Relaxed structures from a DFT study of these cases:
- an O vacancy with added H and F near the interface of amorphous SiO2 on amorphous InGaZnO4 (model 2)
- an O vacancy near the interface of amorphous SiO2 on amorphous InGaZnO4 (model 2)

They can include metastable forms and reference structures, such as a clean host or a free molecule. Learned potentials proposed many of the starting structures, and made any amorphous part.

A periodic cell (FGa20HIn20O149Si35Zn20, charge +2), relaxed in r2SCAN:
246
Lattice="11 0 0 0 11 0 0 0 26.7144" pbc="T T T"
In 8.412 5.806 0.044
In 10.992 9.058 0.008
O 3.549 9.044 0.144
Zn 9.03 1.202 0.203
O 7.008 1.489 0.185
Zn 10.78 3.548 0.548
O 7.258 3.983 0.529
O 6.725 6.918 0.728
Zn 5.893 0.169 0.912
O 6.801 9.493 0.865
Ga 2.568 10.521 1.043
O 9.739 10.583 0.964
Zn 2.665 7.554 1.185
O 9.748 7.852 1.272
Zn 2.425 2.578 1.65
O 3.947 6.232 1.676
O 4.23 0.088 1.752
O 9.617 2.476 1.83
O 1.445 9.194 1.762
O 1.082 4.118 1.952
O 1.648 0.878 2.092
O 9.096 5.37 2.082
In 8.492 9.259 2.217
Zn 10.627 0.739 2.347
Zn 10.72 6.602 2.31
In 5.718 6.67 2.548
In 7.908 3.488 2.55
O 1.484 6.855 2.96
O 3.48 3.293 3.052
In 2.831 5.244 3.159
O 6.635 2.065 3.361
O 7.45 7.681 3.426
Ga 4.559 10.308 3.419
O 8.978 10.813 3.536
In 0.018 3.619 3.647
O 6.763 5.111 3.635
Ga 1.642 8.633 3.558
O 3.537 8.79 3.685
O 6.364 10.248 3.694
Ga 8.498 6.04 3.805
Zn 2.002 0.924 4.122
Zn 4.863 2.437 4.05
O 0.257 1.702 4.236
Ga 7.413 0.693 4.342
O 9.178 4.133 4.403
O 4.439 6.292 4.41
O 10.043 6.828 4.421
O 3.88 0.66 4.478
O 0.976 10.086 4.539
Zn 10.189 0.234 5.048
Zn 6.768 8.706 5.008
O 1.53 4.665 5.064
Ga 5.756 5.202 5.315
Ga 3.709 7.746 5.427
O 8.672 1.386 5.586
O 4.595 3.712 5.634
O 1.767 7.838 5.56
O 4.99 9.059 5.946
In 0.285 6.269 6
Ga 2.784 3.686 6.131
O 6.144 1.074 6.194
O 6.659 6.779 6.154
O 8.005 9.639 6.155
O 2.46 1.857 6.344
Ga 1.217 9.56 6.327
In 9.051 3.294 6.386
O 7.081 4.276 6.388
In 4.298 0.145 6.513
O 0.072 0.004 6.877
O 3.956 6.748 7.038
O 9.581 5.372 7.136
F 10.69 8.38 7.128
Zn 7.804 0.505 7.163
Zn 6.117 2.781 7.227
Ga 7.745 5.821 7.333
O 2.705 9.92 7.298
Ga 0.957 1.558 7.407
O 10.891 3.047 7.415
Zn 5.56 7.813 7.467
Ga 8.841 8.816 7.479
O 2.715 4.199 7.906
H 9.98 10.744 7.857
O 8.041 2.303 8.111
O 1.038 6.275 8.183
Ga 2.983 6.015 8.38
O 8.208 7.46 8.44
O 9.142 10.428 8.388
O 4.446 0.623 8.605
Zn 0.003 4.573 8.632
Zn 3.334 2.572 8.865
O 5.373 3.109 8.966
O 5.489 8.801 9.041
O 1.678 1.455 9.094
O 7.196 5.276 9.064
In 3.579 9.741 9.198
Ga 0.758 7.731 9.479
O 2.639 7.741 9.646
Ga 8.615 2.669 9.804
O 4.19 5.779 9.826
Ga 5.66 4.656 9.924
Ga 8.712 6.132 9.867
O 0.525 9.522 10.025
O 9.505 4.363 10.143
O 9.971 1.492 10.212
Zn 9.854 10.55 10.233
O 10.311 7.044 10.308
In 5.303 1.362 10.411
Ga 0.704 2.001 10.533
In 6.789 8.742 10.609
O 3.698 2.626 10.835
O 1.059 3.813 10.853
O 7.343 2.114 11.078
O 3.484 10.526 11.108
Ga 3.697 7.038 11.212
O 7.87 7.005 11.266
O 6.046 10.617 11.335
O 8.627 9.652 11.455
Ga 2.754 3.875 11.692
O 5.918 4.699 11.751
In 1.567 10.094 11.761
O 5.303 7.841 11.947
Zn 10.591 4.627 11.952
O 0.921 1.079 12.099
O 3.001 5.638 12.284
In 9.633 7.9 12.322
O 2.694 8.215 12.362
In 7.547 0.357 12.503
Zn 6.953 3.346 12.66
In 6.709 6.294 12.883
O 10.783 6.266 12.884
In 4.31 9.629 12.893
Zn 1.474 6.966 13.249
O 0.253 9.088 13.262
O 2.611 3.353 13.444
O 6.172 1.839 13.508
O 8.11 4.692 13.525
O 10.359 3.431 13.627
O 9.001 0.668 13.81
O 2.414 10.464 13.832
In 0.962 2.056 13.918
O 8.139 7.567 13.864
O 5.649 10.476 14.191
In 3.46 4.999 14.329
O 5.267 6.17 14.442
Si 1.093 9.819 14.49
Si 9.199 4.073 14.601
Si 5.614 0.992 14.79
O 0.154 0.046 15.016
O 2.164 6.429 15.126
Si 9.508 10.97 15.15
O 4.141 1.483 15.251
O 8.938 9.488 15.342
O 8.306 3.011 15.437
Si 8.141 8.1 15.399
O 3.994 8.209 15.57
Si 5.271 7.212 15.728
O 1.377 8.827 15.715
O 1.645 2.452 15.755
O 9.861 5.019 15.752
O 6.569 8.131 15.815
O 6.597 1.155 16.072
Si 2.5 7.726 16.067
Si 3.165 2.368 16.178
O 3.897 3.933 16.185
O 9.183 0.783 16.491
Si 7.987 1.86 16.523
O 8.855 7.227 16.524
O 5.048 6.209 16.973
Si 9.409 5.829 17.094
Si 4.646 4.722 17.463
O 2.556 7.54 17.646
O 3.172 1.907 17.705
O 5.929 3.891 17.884
O 8.246 5.056 17.903
O 7.985 2.421 18.027
O 10.572 6.173 18.157
O 0.741 0.771 18.419
Si 7.413 3.834 18.541
O 3.611 4.81 18.666
Si 2.006 1.759 18.815
Si 2.574 7.924 19.226
O 1.389 3.186 19.254
O 9.847 9.773 19.257
O 2.994 9.456 19.493
Si 10.841 0.042 19.574
Si 10.848 6.552 19.722
O 1.122 7.536 19.789
O 2.865 1.084 20.013
O 3.643 7.03 20.02
O 7.394 3.882 20.145
Si 3.78 5.438 20.164
O 9.916 1.133 20.36
O 9.669 7.422 20.43
O 0.11 5.147 20.505
Si 9.267 8.986 20.602
O 0.94 10.488 20.641
Si 2.537 10.601 20.559
Si 1.241 3.99 20.654
O 5.247 5.212 20.718
O 2.635 4.732 21.046
O 7.674 9.048 20.957
Si 6.498 4.457 21.369
Si 9.374 0.588 21.798
O 0.956 2.864 21.776
O 9.794 9.973 21.841
O 7.752 0.543 21.894
O 3.156 10.486 22.019
O 7.325 5.51 22.238
Si 7.215 10.017 22.207
O 5.904 3.245 22.253
O 5.623 9.89 22.3
O 10.02 1.509 22.956
Si 4.391 10.627 23.023
Si 0.44 2.267 23.171
O 4.872 1.12 23.394
O 9.606 4.987 23.378
O 8.835 7.412 23.355
Si 8.255 5.896 23.495
Si 5.325 2.641 23.609
O 7.802 9.726 23.704
O 1.383 1.231 24.013
O 3.978 3.398 24.172
O 0.458 3.483 24.229
O 0.935 6.019 24.248
Si 8.865 8.685 24.352
O 3.907 9.946 24.4
Si 10.771 4.908 24.463
O 6.47 2.825 24.761
O 3.206 7.369 24.788
O 10.295 9.223 24.806
O 7.547 5.646 24.9
Si 2.045 6.389 25.362
O 5.587 8.301 25.428
Si 4.011 8.663 25.355
Si 1.221 1.282 25.632
Si 3.478 3.555 25.693
O 8.18 8.18 25.776
O 2.746 4.979 25.9
O 10.238 4.94 26.024
O 10.809 1.845 26.211
O 2.403 2.377 26.235
O 1.54 10.814 26.23
Si 6.376 2.938 26.373
Si 6.748 8.253 26.513
O 1.289 7.161 26.574
O 4.767 3.216 26.675

A periodic cell (FGa20HIn20O149Si35Zn20, charge +2), relaxed in r2SCAN:
246
Lattice="11 0 0 0 11 0 0 0 26.7144" pbc="T T T"
In 8.423 5.764 0.051
Zn 9.039 1.143 0.206
O 7.01 1.442 0.211
O 3.545 9.006 0.15
Zn 10.784 3.5 0.536
O 7.255 3.938 0.548
O 6.727 6.879 0.71
O 6.799 9.449 0.878
Zn 5.902 0.13 0.968
O 9.757 10.525 0.96
Ga 2.567 10.476 1.065
Zn 2.673 7.506 1.189
O 9.753 7.784 1.242
Zn 2.443 2.512 1.66
O 3.96 6.181 1.677
O 4.227 0.04 1.788
O 9.633 2.416 1.824
O 1.436 9.152 1.774
O 1.1 4.051 1.939
O 1.66 0.824 2.14
O 9.116 5.305 2.057
In 8.501 9.187 2.201
Zn 10.64 0.677 2.343
Zn 10.735 6.536 2.282
In 5.739 6.609 2.535
In 7.906 3.401 2.557
O 1.501 6.801 2.926
O 3.479 3.224 3.083
In 2.837 5.184 3.149
O 6.637 1.981 3.4
O 7.469 7.613 3.404
Ga 4.542 10.264 3.458
O 8.935 10.761 3.498
In 0.02 3.531 3.616
O 6.771 5.051 3.62
Ga 1.617 8.57 3.56
O 3.506 8.754 3.719
O 6.336 10.166 3.743
Ga 8.518 5.973 3.774
Zn 4.87 2.375 4.081
Zn 2.009 0.904 4.199
O 0.233 1.621 4.264
O 9.17 4.045 4.343
Ga 7.396 0.595 4.4
O 4.447 6.234 4.413
O 10.074 6.756 4.376
O 3.889 0.599 4.557
O 0.898 9.995 4.577
Zn 10.143 0.095 5.001
O 1.533 4.611 5.036
Zn 6.826 8.613 5.037
Ga 5.788 5.166 5.315
Ga 3.723 7.685 5.411
O 1.772 7.745 5.539
O 8.697 1.305 5.596
O 4.617 3.668 5.652
In 0.279 6.194 5.985
O 4.991 8.985 5.983
Ga 2.797 3.664 6.102
O 6.667 6.751 6.148
O 8.069 9.592 6.113
O 6.194 1.032 6.272
O 2.387 1.855 6.302
In 9.056 3.216 6.335
Ga 1.213 9.43 6.324
O 7.106 4.251 6.373
In 4.425 0.004 6.569
O 0.035 10.976 6.911
O 9.645 5.184 6.972
O 3.942 6.736 7.065
Zn 6.132 2.784 7.242
O 2.666 9.983 7.239
Zn 7.891 0.525 7.251
Ga 7.854 5.811 7.257
Ga 0.949 1.567 7.394
O 10.825 2.947 7.529
Zn 5.475 7.758 7.546
F 0.122 8.489 7.561
H 10.279 10.72 7.564
Ga 8.222 8.903 7.772
O 2.729 4.179 7.879
O 8.037 2.364 8.123
O 0.999 6.172 8.183
O 8.775 7.238 8.184
Ga 2.919 6.02 8.391
O 9.025 10.42 8.44
O 4.345 0.672 8.633
Zn 10.95 4.551 8.603
O 6.517 8.865 8.658
Zn 3.38 2.635 8.84
O 5.409 3.148 8.998
O 7.164 5.463 9.016
O 1.667 1.345 9.114
Ga 0.7 7.801 9.343
In 2.733 10.37 9.252
O 2.57 7.774 9.582
Ga 8.63 2.725 9.799
O 4.181 5.835 9.795
Ga 8.756 6.255 9.824
Ga 5.688 4.75 9.879
O 0.677 9.695 10.024
O 9.487 4.456 10.119
Zn 9.859 10.584 10.142
O 9.966 1.547 10.259
In 5.295 1.406 10.421
O 10.351 7.203 10.386
Ga 0.702 2.003 10.576
In 6.815 8.86 10.678
O 3.636 2.631 10.811
O 1.044 3.811 10.844
O 7.351 2.169 11.076
Ga 3.598 7.12 11.137
O 7.878 7.08 11.245
O 3.39 10.612 11.179
O 6.031 10.683 11.374
O 8.683 9.739 11.506
Ga 2.744 3.921 11.678
O 5.903 4.745 11.72
O 5.256 7.912 11.829
Zn 10.58 4.677 11.925
In 1.492 10.092 11.956
O 0.905 1.107 12.159
O 2.977 5.691 12.247
In 9.622 7.933 12.363
O 2.665 8.252 12.382
In 7.621 0.453 12.464
Zn 6.908 3.392 12.659
In 6.677 6.346 12.838
O 10.75 6.275 12.922
In 4.294 9.669 12.875
Zn 1.438 6.997 13.269
O 2.581 3.417 13.436
O 0.237 9.062 13.415
O 6.172 1.843 13.483
O 8.05 4.738 13.538
O 10.306 3.476 13.605
O 9.028 0.719 13.836
In 0.912 2.135 13.94
O 8.088 7.608 13.859
O 2.394 10.447 13.948
O 5.583 10.49 14.22
In 3.438 5.062 14.313
O 5.229 6.259 14.406
Si 9.152 4.111 14.593
Si 1.076 9.832 14.639
Si 5.582 1.017 14.771
O 0.134 0.071 15.105
O 2.138 6.473 15.139
Si 9.486 -0.001 15.181
O 4.113 1.558 15.199
O 8.906 9.517 15.339
O 8.278 3.031 15.427
Si 8.109 8.131 15.401
O 3.963 8.241 15.629
Si 5.248 7.255 15.732
O 1.618 2.518 15.762
O 9.826 5.039 15.751
O 6.545 8.173 15.832
O 1.353 8.852 15.873
O 6.55 1.197 16.063
Si 2.484 7.732 16.131
Si 3.146 2.415 16.159
O 3.872 3.979 16.181
O 9.124 0.799 16.518
Si 7.943 1.89 16.52
O 8.835 7.251 16.513
O 5.057 6.22 16.955
Si 9.381 5.852 17.093
Si 4.628 4.749 17.465
O 3.162 1.907 17.672
O 2.571 7.472 17.698
O 5.903 3.911 17.893
O 8.215 5.091 17.908
O 7.957 2.453 18.022
O 10.555 6.18 18.15
O 0.739 0.747 18.408
Si 7.389 3.862 18.545
O 3.601 4.836 18.674
Si 2.006 1.738 18.793
O 1.385 3.16 19.242
Si 2.567 7.892 19.269
O 9.858 9.743 19.252
O 2.984 9.429 19.508
Si 10.84 0.024 19.568
Si 10.833 6.527 19.723
O 1.107 7.51 19.815
O 2.879 1.061 19.978
O 7.384 3.89 20.147
O 3.627 7.013 20.092
Si 3.764 5.417 20.192
O 9.901 1.107 20.348
O 9.652 7.394 20.431
O 0.091 5.111 20.486
Si 1.224 3.955 20.645
Si 9.262 8.961 20.594
O 0.941 10.495 20.646
Si 2.539 10.594 20.556
O 5.223 5.171 20.756
O 7.668 9.027 20.945
O 2.613 4.695 21.052
Si 6.492 4.434 21.389
Si 9.366 0.561 21.788
O 0.943 2.821 21.763
O 9.79 9.947 21.831
O 7.744 0.517 21.886
O 3.16 10.499 22.016
Si 7.209 9.99 22.199
O 5.928 3.207 22.271
O 7.317 5.492 22.253
O 5.617 9.854 22.299
O 10.016 1.472 22.951
Si 4.391 10.598 23.028
Si 0.439 2.225 23.164
O 4.894 1.079 23.418
O 9.611 4.962 23.373
O 8.838 7.387 23.355
Si 8.262 5.871 23.501
Si 5.343 2.602 23.625
O 7.805 9.702 23.693
O 1.382 1.188 24.01
O 0.462 3.443 24.217
O 3.992 3.358 24.182
O 0.946 5.978 24.246
Si 8.867 8.664 24.347
O 3.888 9.904 24.392
Si 10.778 4.869 24.457
O 6.483 2.785 24.782
O 3.215 7.327 24.795
O 10.3 9.198 24.798
O 7.561 5.618 24.909
Si 2.054 6.345 25.363
O 5.586 8.284 25.426
Si 4.008 8.631 25.358
Si 1.224 1.237 25.629
Si 3.482 3.509 25.701
O 8.179 8.171 25.77
O 2.752 4.935 25.904
O 10.248 4.895 26.018
O 10.809 1.798 26.201
O 2.405 2.331 26.237
O 1.548 10.778 26.245
Si 6.378 2.889 26.393
Si 6.749 8.223 26.509
O 1.298 7.118 26.573
O 4.766 3.165 26.689
In 0.001 9.007 26.711

A periodic cell (FGa20HIn20O149Si35Zn20), relaxed in r2SCAN:
246
Lattice="11 0 0 0 11 0 0 0 26.7144" pbc="T T T"
In 10.994 9.024 0.003
In 8.43 5.805 0.074
O 3.527 9.028 0.134
Zn 9.028 1.158 0.202
O 6.994 1.459 0.153
O 7.252 3.965 0.515
Zn 10.755 3.514 0.561
O 6.715 6.911 0.692
O 6.8 9.489 0.864
O 9.757 10.533 0.935
Zn 5.916 0.181 1.002
Ga 2.554 10.504 1.069
Zn 2.652 7.539 1.206
O 9.73 7.781 1.22
Zn 2.397 2.538 1.676
O 3.952 6.22 1.652
O 4.225 0.045 1.774
O 9.572 2.416 1.76
O 1.426 9.174 1.778
O 1.06 4.057 1.952
O 1.639 0.842 2.119
O 9.093 5.315 2.065
In 8.496 9.214 2.208
Zn 10.705 6.561 2.324
Zn 10.593 0.722 2.364
In 7.903 3.432 2.549
In 5.723 6.644 2.533
O 1.491 6.83 2.92
O 3.543 3.292 2.967
In 2.842 5.219 3.144
O 6.623 1.998 3.347
O 7.464 7.631 3.387
Ga 4.55 10.268 3.448
O 8.921 10.841 3.445
O 6.753 5.066 3.61
Ga 1.61 8.593 3.584
In 0.051 3.578 3.707
O 3.502 8.771 3.708
O 6.352 10.196 3.718
Ga 8.494 5.988 3.796
Zn 4.85 2.397 4.016
Zn 1.96 0.887 4.205
O 0.183 1.616 4.218
Ga 7.381 0.653 4.4
O 9.156 4.077 4.372
O 4.438 6.254 4.397
O 10.064 6.767 4.371
O 3.871 0.631 4.496
O 0.894 10.028 4.606
Zn 10.092 0.067 5.017
O 1.568 4.62 5.022
Zn 6.839 8.651 5.024
Ga 5.758 5.162 5.297
Ga 3.73 7.706 5.423
O 1.775 7.778 5.54
O 8.691 1.324 5.622
O 4.612 3.646 5.613
O 5.026 9.019 5.944
O 8.34 9.494 5.903
In 0.284 6.199 5.988
Ga 2.806 3.65 6.11
O 6.646 6.753 6.134
O 6.208 0.996 6.218
O 2.382 1.831 6.263
In 9.043 3.272 6.371
O 7.068 4.253 6.379
Ga 1.226 9.45 6.359
In 4.348 0.08 6.517
O 0.065 0.019 6.946
O 3.953 6.719 7.042
O 9.561 5.351 7.126
Zn 6.109 2.759 7.233
Zn 7.85 0.543 7.277
Ga 7.73 5.804 7.331
F 10.791 8.424 7.308
O 2.695 9.918 7.285
Ga 0.976 1.626 7.438
O 10.877 3.067 7.425
Zn 5.554 7.772 7.49
Ga 8.828 8.832 7.476
H 10.339 10.825 7.606
O 2.748 4.153 7.882
O 8.042 2.372 8.121
O 1.047 6.24 8.202
Ga 2.97 5.975 8.377
O 8.194 7.438 8.406
O 8.893 10.384 8.431
O 4.424 0.637 8.591
Zn 10.947 4.603 8.636
Zn 3.36 2.567 8.889
O 5.388 3.091 8.985
O 5.474 8.821 9.03
O 1.682 1.469 9.115
O 7.178 5.279 9.078
In 3.555 9.746 9.203
Ga 0.748 7.755 9.447
O 2.637 7.757 9.645
Ga 8.614 2.708 9.817
O 4.165 5.758 9.833
Ga 5.649 4.649 9.938
Ga 8.698 6.164 9.859
O 0.533 9.555 10.015
Zn 9.831 10.545 10.113
O 9.961 1.505 10.198
O 9.498 4.395 10.17
O 10.305 7.076 10.307
In 5.279 1.338 10.432
Ga 0.686 2.02 10.547
In 6.822 8.789 10.568
O 3.708 2.657 10.861
O 1.051 3.824 10.889
O 7.353 2.141 11.096
O 3.482 10.597 11.099
Ga 3.697 7.071 11.191
O 7.877 7.036 11.272
O 6.051 10.621 11.405
O 8.662 9.69 11.473
Ga 2.752 3.912 11.695
O 5.894 4.719 11.777
In 1.562 10.123 11.762
Zn 10.587 4.675 11.948
O 5.312 7.856 11.924
O 0.903 1.102 12.118
O 2.989 5.684 12.286
In 9.642 7.933 12.311
In 7.646 0.408 12.444
O 2.712 8.268 12.356
Zn 6.916 3.359 12.676
In 4.355 9.683 12.843
In 6.701 6.335 12.871
O 10.782 6.297 12.906
Zn 1.47 7.032 13.226
O 0.281 9.095 13.311
O 6.219 1.81 13.529
O 2.619 3.399 13.462
O 10.344 3.454 13.639
O 8.073 4.707 13.569
O 2.427 10.515 13.841
O 9.007 0.698 13.863
In 0.966 2.098 13.915
O 8.149 7.584 13.885
In 3.467 5.065 14.309
O 5.59 10.457 14.28
O 5.278 6.22 14.47
Si 1.124 9.86 14.512
Si 9.183 4.084 14.609
Si 5.626 0.984 14.804
O 0.17 0.071 15.053
O 2.167 6.483 15.128
O 4.168 1.549 15.249
Si 9.529 10.984 15.181
Si 8.159 8.116 15.412
O 8.968 9.497 15.382
O 8.313 3.021 15.473
O 4.015 8.237 15.653
O 1.647 2.482 15.764
O 9.858 5.023 15.768
Si 5.293 7.246 15.762
O 1.418 8.895 15.766
O 6.596 8.156 15.864
O 6.598 1.156 16.104
Si 2.51 7.758 16.087
Si 3.175 2.416 16.16
O 3.893 3.986 16.191
O 9.189 0.786 16.532
Si 7.989 1.858 16.539
O 8.868 7.239 16.548
O 5.088 6.234 17.011
Si 9.412 5.835 17.101
Si 4.655 4.747 17.465
O 3.188 1.94 17.691
O 2.533 7.516 17.667
O 5.928 3.899 17.893
O 8.253 5.067 17.927
O 7.984 2.425 18.048
O 10.582 6.166 18.167
O 0.754 0.779 18.402
Si 7.413 3.841 18.546
O 3.625 4.824 18.677
Si 2.019 1.772 18.789
O 1.394 3.191 19.245
Si 2.567 7.918 19.234
O 9.867 9.769 19.238
O 2.989 9.454 19.487
Si 10.85 0.05 19.551
Si 10.851 6.545 19.729
O 1.12 7.534 19.819
O 2.879 1.088 19.984
O 3.637 7.036 20.044
O 7.387 3.887 20.152
Si 3.783 5.443 20.175
O 9.913 1.134 20.33
O 9.665 7.421 20.423
O 0.113 5.14 20.514
Si 2.545 10.613 20.542
Si 9.274 8.988 20.582
O 0.947 10.511 20.629
Si 1.246 3.982 20.653
O 5.246 5.225 20.743
O 7.678 9.056 20.929
O 2.637 4.727 21.049
Si 6.493 4.45 21.381
Si 9.375 0.591 21.771
O 0.967 2.838 21.759
O 9.8 9.978 21.814
O 7.751 0.546 21.857
O 3.17 10.502 21.997
O 5.888 3.226 22.24
Si 7.22 10.02 22.186
O 7.323 5.489 22.26
O 5.629 9.88 22.285
O 10.019 1.509 22.928
Si 4.396 10.614 23.019
Si 0.448 2.25 23.161
O 8.812 7.419 23.331
O 4.89 1.099 23.397
O 9.622 4.999 23.368
Si 8.265 5.894 23.505
Si 5.325 2.629 23.609
O 7.825 9.744 23.673
O 1.38 1.205 23.997
O 3.97 3.375 24.159
O 0.469 3.477 24.197
O 0.95 6.004 24.237
Si 8.867 8.687 24.34
O 3.884 9.919 24.372
Si 10.783 4.897 24.462
O 6.478 2.828 24.743
O 3.221 7.347 24.773
O 10.311 9.191 24.78
O 7.577 5.652 24.915
Si 2.058 6.373 25.356
O 5.584 8.321 25.412
Si 4.003 8.653 25.355
Si 1.22 1.256 25.624
Si 3.473 3.527 25.688
O 8.165 8.212 25.75
O 2.752 4.958 25.883
O 10.248 4.914 26.013
O 10.802 1.823 26.166
O 2.399 2.352 26.211
O 1.55 10.796 26.228
Si 6.38 2.918 26.364
Si 6.742 8.26 26.506
O 4.768 3.189 26.649
O 1.3 7.15 26.555

A periodic cell (FGa20HIn20O149Si35Zn20), relaxed in r2SCAN:
246
Lattice="11 0 0 0 11 0 0 0 26.7144" pbc="T T T"
O 7.047 1.425 0.11
In 8.443 5.784 0.08
O 3.561 9.029 0.093
Zn 9.07 1.126 0.244
O 7.283 3.925 0.496
Zn 10.781 3.477 0.578
O 6.72 6.887 0.716
Zn 5.939 0.158 0.922
O 6.818 9.457 0.883
O 9.781 10.492 0.985
Ga 2.592 10.466 1.056
Zn 2.721 7.556 1.158
O 9.723 7.748 1.169
O 3.953 6.232 1.63
O 4.281 0.005 1.745
Zn 2.445 2.448 1.674
O 9.606 2.388 1.819
O 1.505 9.073 1.764
O 1.086 3.965 1.965
O 1.674 0.771 2.112
O 9.107 5.279 2.059
Zn 10.728 6.594 2.29
In 8.511 9.172 2.253
Zn 10.597 0.632 2.45
In 7.92 3.431 2.539
O 3.802 3.285 2.646
In 5.7 6.664 2.568
In 2.88 5.096 3.02
O 1.447 6.731 3.162
O 6.699 1.964 3.342
O 7.416 7.631 3.406
Ga 4.642 10.24 3.425
O 8.979 10.76 3.528
O 6.771 5.047 3.59
Ga 1.751 8.58 3.582
O 3.658 8.693 3.603
In 0.028 3.454 3.72
Ga 8.488 5.986 3.765
O 6.428 10.176 3.771
Zn 4.876 2.346 3.893
Zn 1.969 0.787 4.205
O 0.178 1.505 4.213
O 9.969 6.961 4.195
O 3.913 0.6 4.435
Ga 7.427 0.641 4.426
O 9.196 4.131 4.45
O 4.45 6.196 4.394
O 1.005 10.001 4.537
O 1.789 4.307 4.713
Zn 6.955 8.647 5.117
Zn 10.077 10.975 5.177
Ga 5.764 5.085 5.268
In 0.522 6.248 5.435
Ga 3.831 7.685 5.422
O 4.637 3.546 5.488
O 1.932 7.902 5.535
O 8.658 1.283 5.694
O 5.091 8.998 5.938
Ga 2.852 3.482 6.002
O 8.497 9.452 6.026
O 6.643 6.697 6.126
O 6.205 0.946 6.28
O 2.458 1.674 6.285
O 7.003 4.194 6.412
Ga 1.278 9.53 6.375
In 4.321 0.115 6.509
In 8.959 3.228 6.463
O 0.076 10.866 6.91
O 10.968 3.005 6.999
O 3.955 6.71 7.075
Ga 0.899 1.472 7.344
Zn 6.113 2.675 7.322
O 2.785 9.898 7.297
Zn 7.852 0.438 7.372
Ga 7.587 5.746 7.433
Zn 0.168 4.89 7.521
Zn 5.58 7.76 7.507
Ga 8.98 8.819 7.626
O 2.805 4.091 7.733
F 10.974 8.335 7.697
O 9.249 5.025 7.82
O 7.996 2.283 8.202
Ga 3.045 5.837 8.36
O 8.173 7.41 8.389
O 4.407 0.674 8.615
O 8.401 10.159 8.772
Zn 3.307 2.527 8.863
O 5.345 3.09 9.031
O 1.193 5.859 8.959
O 5.452 8.801 9.034
O 1.573 1.573 9.055
O 6.938 5.421 9.155
In 3.595 9.776 9.226
Ga 0.731 7.869 9.592
O 2.606 7.9 9.65
H 1.098 5.247 9.739
Ga 8.712 6.046 9.811
Ga 8.519 2.749 9.903
O 4.053 5.719 9.897
Ga 5.556 4.627 10.032
Zn 9.779 10.633 10.098
O 9.915 1.567 10.159
O 0.464 9.649 10.162
O 10.243 7.142 10.291
In 7.005 8.87 10.364
In 5.205 1.353 10.498
Ga 0.617 2.14 10.507
O 9.101 4.369 10.626
O 3.626 2.712 10.846
O 0.984 3.922 10.95
O 7.247 2.093 11.137
O 3.484 10.694 11.104
Ga 3.654 7.118 11.186
O 7.873 7.084 11.207
O 6.041 10.579 11.344
O 8.678 9.746 11.548
Ga 2.694 3.961 11.729
In 1.566 10.249 11.815
O 5.803 4.711 11.864
O 5.288 7.86 11.855
Zn 10.433 4.682 12.047
O 0.881 1.224 12.087
O 2.925 5.747 12.3
In 9.613 7.956 12.288
O 2.704 8.345 12.351
In 7.551 0.367 12.5
Zn 6.939 3.382 12.694
In 6.685 6.389 12.794
In 4.41 9.665 12.761
O 10.767 6.346 12.906
Zn 1.439 7.111 13.24
O 0.285 9.111 13.34
O 6.163 1.848 13.54
O 2.627 3.446 13.495
O 8.038 4.727 13.631
O 10.303 3.442 13.698
O 2.385 10.603 13.842
O 8.913 0.709 13.906
In 0.962 2.134 13.925
O 8.124 7.594 13.872
O 5.596 10.481 14.219
In 3.478 5.133 14.296
O 5.273 6.291 14.44
Si 1.105 9.909 14.527
Si 9.14 4.078 14.658
Si 5.59 0.997 14.8
O 0.128 0.115 15.046
O 2.171 6.552 15.12
Si 9.491 10.987 15.193
O 4.132 1.539 15.258
Si 8.157 8.111 15.403
O 8.996 9.476 15.384
O 8.268 3.021 15.523
O 4.025 8.291 15.673
O 1.629 2.507 15.779
O 9.855 5.004 15.802
Si 5.296 7.288 15.751
O 1.439 8.972 15.793
O 6.6 8.195 15.867
O 6.556 1.137 16.109
Si 2.517 7.814 16.091
Si 3.163 2.447 16.154
O 3.893 4.013 16.172
O 8.842 7.218 16.544
O 9.143 0.761 16.56
Si 7.944 1.836 16.562
O 5.089 6.255 16.985
Si 9.406 5.832 17.118
Si 4.655 4.773 17.448
O 3.188 1.989 17.692
O 2.531 7.533 17.667
O 5.924 3.924 17.885
O 8.266 5.051 17.958
O 7.934 2.397 18.073
O 10.581 6.181 18.175
O 0.757 0.799 18.394
Si 7.4 3.833 18.551
O 3.631 4.851 18.669
Si 2.02 1.796 18.782
Si 2.571 7.931 19.232
O 9.883 9.775 19.228
O 1.385 3.206 19.254
Si 10.854 0.065 19.538
O 2.988 9.469 19.478
Si 10.859 6.551 19.734
O 1.129 7.541 19.826
O 2.884 1.106 19.971
O 3.645 7.054 20.044
O 7.374 3.878 20.156
Si 3.789 5.46 20.17
O 9.907 1.141 20.321
O 9.675 7.428 20.429
O 0.117 5.151 20.529
Si 2.547 10.632 20.526
Si 9.287 8.994 20.568
O 0.949 10.536 20.624
Si 1.251 3.993 20.662
O 5.247 5.241 20.754
O 7.69 9.058 20.906
O 2.645 4.739 21.045
Si 6.482 4.438 21.382
Si 9.375 0.593 21.761
O 0.982 2.848 21.773
O 9.805 9.982 21.806
O 7.753 0.541 21.859
O 3.178 10.52 21.979
O 5.865 3.202 22.214
Si 7.228 10.009 22.168
O 7.323 5.452 22.282
O 5.636 9.863 22.25
O 10.021 1.509 22.92
Si 4.409 10.592 22.993
Si 0.455 2.233 23.162
O 8.822 7.391 23.335
O 4.916 1.062 23.414
O 9.631 4.971 23.389
Si 8.273 5.867 23.516
Si 5.337 2.6 23.593
O 7.823 9.716 23.658
O 1.369 1.166 23.994
O 3.977 3.338 24.142
O 0.476 3.44 24.221
O 0.963 5.965 24.261
Si 8.864 8.665 24.334
O 3.893 9.857 24.323
Si 10.791 4.861 24.482
O 6.512 2.813 24.704
O 3.243 7.289 24.794
O 10.306 9.181 24.777
O 7.586 5.635 24.929
Si 4.029 8.613 25.324
Si 2.08 6.313 25.377
O 5.609 8.291 25.413
Si 1.224 1.212 25.622
Si 3.494 3.466 25.678
O 8.169 8.195 25.749
O 2.771 4.896 25.898
O 10.26 4.877 26.034
O 10.816 1.784 26.188
O 2.423 2.286 26.195
O 1.543 10.745 26.229
Si 6.42 2.885 26.326
Si 6.757 8.23 26.52
O 4.808 3.122 26.602
O 1.325 7.091 26.584
In 0 9.004 26.705
